Relaxed structures: P4/nmm PbBrF(001) on I-42m Cu2CdSiTe4(001)

2 cells of PbBrF(001) on 1 of Cu2CdSiTe4(001), with [1-10] along [100]; the film is strained by +3.7% and +3.7% in the plane and −5.6% along its normal. The learned potential PET-MAD placed the film on the substrate, for up to three pairs of terminations. DFT then relaxed up to 6 Å on each side of the interface, with the rest of the substrate held and the rest of the film rigid, and the same atoms of each slab alone.

The interface (12 Br, 4 Cd, 8 Cu, 12 F, 12 Pb, 4 Si and 16 Te atoms), relaxed in r2SCAN+rVV10:
68
Lattice="6.1193 0 0 0 6.1193 0 0 0 56" pbc="T T F"
Cu 3.054 0.032 6.606
Te 4.938 1.543 6.614
Te 1.202 4.6 6.61
Si 6.117 0.001 8.246
Cd 3.054 3.055 8.15
Te 1.423 1.406 9.82
Te 4.691 4.713 9.815
Cu 3.06 0 11.168
Cu 0 3.06 11.168
Te 4.465 1.655 12.524
Te 1.655 4.465 12.524
Cd 0 0 14.115
Si 3.06 3.06 14.115
Te 1.655 1.655 15.706
Te 4.465 4.465 15.706
Cu 3.06 0 17.062
Cu 0 3.06 17.062
Te 4.714 1.405 18.418
Te 1.405 4.714 18.418
Si 0 0 20.009
Cd 3.06 3.06 20.009
Te 1.405 1.405 21.6
Te 4.714 4.714 21.6
Cu 3.06 0 22.956
Cu 0 3.06 22.956
Te 4.467 1.667 24.302
Te 1.646 4.459 24.308
Cd 6.118 0.012 25.891
Si 3.058 3.065 25.905
Te 1.843 1.472 27.47
Te 4.374 4.567 27.472
Cu 6.029 2.848 28.126
Br 4.757 1.501 29.973
Br 1.422 4.636 29.987
Pb 1.552 1.532 31.111
Pb 4.657 4.6 31.12
F 0.031 0.013 32.504
F 3.106 0.018 32.47
F 0.033 3.065 32.494
F 3.101 3.063 32.474
Pb 1.585 4.596 33.839
Pb 4.616 1.542 33.86
Br 1.567 1.54 34.974
Br 4.627 4.6 34.974
Br 4.627 1.542 37.138
Br 1.568 4.601 37.138
Pb 1.568 1.543 38.251
Pb 4.627 4.603 38.251
F 0.038 0.011 39.618
F 3.095 0.012 39.618
F 0.035 3.071 39.618
F 3.098 3.071 39.618
Pb 4.629 1.548 40.985
Pb 1.569 4.608 40.985
Br 1.567 1.54 42.098
Br 4.627 4.6 42.098
Br 4.627 1.542 44.262
Br 1.568 4.601 44.262
Pb 1.549 1.601 45.398
Pb 4.609 4.66 45.398
F 0.058 0.011 46.768
F 3.079 0.021 46.775
F 0.019 3.081 46.775
F 3.118 3.071 46.768
Pb 4.58 1.707 48.168
Pb 1.52 4.766 48.168
Br 1.613 1.463 49.381
Br 4.673 4.523 49.381

The strained slab of P4/nmm PbBrF(001) alone (12 Br, 12 F and 12 Pb atoms), relaxed in r2SCAN+rVV10:
36
Lattice="6.1193 0 0 0 6.1193 0 0 0 33.6" pbc="T T F"
Br 4.649 1.459 7.087
Br 1.589 4.518 7.088
Pb 1.545 1.73 8.281
Pb 4.606 4.79 8.28
F 0.015 0.011 9.661
F 3.127 0.007 9.66
F 0.067 3.066 9.661
F 3.075 3.071 9.662
Pb 4.618 1.607 11.03
Pb 1.559 4.667 11.029
Br 1.572 1.537 12.158
Br 4.631 4.597 12.158
Br 4.632 1.539 14.322
Br 1.572 4.598 14.322
Pb 1.572 1.54 15.435
Pb 4.632 4.6 15.435
F 0.042 0.008 16.802
F 3.099 0.009 16.802
F 0.04 3.068 16.802
F 3.102 3.068 16.802
Pb 4.633 1.545 18.169
Pb 1.573 4.605 18.169
Br 1.572 1.537 19.282
Br 4.631 4.597 19.282
Br 4.632 1.539 21.446
Br 1.572 4.598 21.446
Pb 1.553 1.598 22.582
Pb 4.613 4.657 22.582
F 0.063 0.008 23.952
F 3.083 0.018 23.959
F 0.023 3.078 23.959
F 3.122 3.068 23.952
Pb 4.584 1.704 25.352
Pb 1.524 4.763 25.352
Br 1.618 1.46 26.565
Br 4.677 4.52 26.565
